Relaxed structures: Al0.125Ga0.875As/In0.25Ga0.75As0.9375P0.0625 on GaAs(001)

Each layer is strained to the substrate's lattice, and an alloy is one quasirandom cell.

Bulk In0.25Ga0.75As0.9375P0.0625, strained in its (001) plane (15 As, 12 Ga, 4 In and 1 P atoms), relaxed in r2SCAN+rVV10:
32
Lattice="7.9917 0 0 0 7.9917 0 0 0 11.6752" pbc="T T T"
In 7.981 4.02 0.749
Ga 4.015 4.012 0.76
Ga 4.054 7.973 0.809
In 7.936 7.967 0.79
As 2.102 3.997 2.253
As 5.895 4.009 2.275
As 2.086 7.989 2.273
P 5.903 7.979 2.296
Ga 5.944 1.968 3.639
Ga 5.946 6.025 3.638
Ga 2.045 2.009 3.676
Ga 2.049 5.981 3.676
As 7.981 2.078 5.011
As 7.972 5.916 4.989
As 4.005 1.989 5.143
As 4.021 6.001 5.122
Ga 4.016 4.009 6.532
Ga 7.96 4.012 6.519
Ga 4.015 7.977 6.546
In 7.968 7.98 6.545
As 2.004 4.085 7.909
As 5.973 3.995 8.001
As 2.103 7.902 8
As 5.885 0.004 8.089
In 2.055 2.015 9.472
Ga 5.931 2.016 9.47
Ga 2.058 5.98 9.46
Ga 5.946 5.978 9.463
As 0.005 6.004 10.773
As 7.891 1.987 10.865
As 4.007 5.987 10.985
As 4.09 1.998 11.075

A superlattice of the two layers (4 Al, 46 As, 38 Ga, 6 In and 2 P atoms), relaxed in r2SCAN:
96
Lattice="7.9917 0 0 0 7.9917 0 0 0 34.4709" pbc="T T T"
Ga 7.984 3.993 0.648
Al 0.002 0.001 0.677
Ga 3.992 0.002 0.725
Ga 4.003 3.993 0.703
As 1.984 0.004 2.113
As 6.008 0.003 2.109
As 1.985 3.992 2.09
As 6.007 3.991 2.103
Ga 1.993 2.003 3.525
Al 5.999 1.998 3.522
Ga 1.993 5.988 3.516
Ga 5.999 5.991 3.517
As 3.998 2.001 4.931
As 7.99 1.999 4.94
As 0.001 5.992 4.937
As 3.995 5.99 4.928
Ga 3.994 -0.001 6.349
Ga 0.002 3.996 6.353
Ga 3.994 3.996 6.351
Ga 0.003 7.991 6.351
As 5.996 -0.001 7.764
As 1.997 3.997 7.764
As 5.995 3.996 7.763
As 1.996 7.99 7.765
Ga 1.994 2 9.178
Ga 5.999 2.001 9.179
Ga 1.994 5.991 9.178
Ga 5.999 5.991 9.179
As 0.002 1.997 10.608
As 3.996 2 10.578
As 0.003 5.993 10.606
As 3.995 5.991 10.578
Ga 0.004 3.998 12.03
Ga 3.995 3.997 11.99
Al 0 7.989 12.023
Ga 3.998 7.991 11.981
As 2.023 -0.001 13.41
As 5.972 0.002 13.412
As 2.026 3.996 13.437
As 5.97 3.992 13.422
Ga 2.05 1.984 14.843
Al 5.955 1.992 14.834
Ga 2.047 6.008 14.842
Ga 5.953 5.996 14.829
As -0.001 1.983 16.144
As 7.991 6.008 16.152
As 4.009 1.979 16.331
As 4.006 6.012 16.335
Ga 3.996 3.993 17.731
Ga 4.037 0.003 17.813
In 7.954 0.003 17.799
In 0.006 3.993 17.752
As 5.886 3.988 19.241
As 2.088 0.002 19.293
P 5.9 0.01 19.28
As 2.109 3.996 19.259
Ga 5.938 1.972 20.64
Ga 5.94 6.023 20.603
Ga 2.05 2.013 20.686
Ga 2.051 5.981 20.679
As 7.977 2.08 22.008
As 7.962 5.917 21.973
As 4.007 1.991 22.148
As 4.029 6.001 22.113
Ga 4.017 4.013 23.529
Ga 7.953 4.016 23.507
Ga 4.018 7.975 23.545
In 7.964 7.979 23.54
As 2 4.085 24.898
As 5.972 3.997 24.995
As 2.102 7.902 24.996
As 5.883 0.004 25.09
In 2.054 2.019 26.47
Ga 5.929 2.021 26.467
Ga 2.057 5.976 26.452
Ga 5.942 5.975 26.457
As 0.003 6 27.762
As 7.887 1.99 27.861
As 4.005 5.978 27.982
As 4.091 2.007 28.079
In 7.976 4.024 29.421
In 7.933 7.962 29.45
Ga 4.019 4.015 29.459
Ga 4.056 7.969 29.47
As 2.085 3.999 30.936
As 2.086 7.987 30.921
As 5.911 4.019 30.975
P 5.901 7.969 30.958
Ga 5.957 1.95 32.302
Ga 2.031 1.993 32.334
Ga 2.032 5.997 32.342
Ga 5.957 6.042 32.343
As 7.983 1.98 33.702
As 0 6.011 33.717
As 4.002 1.987 33.775
As 3.994 6.004 33.792
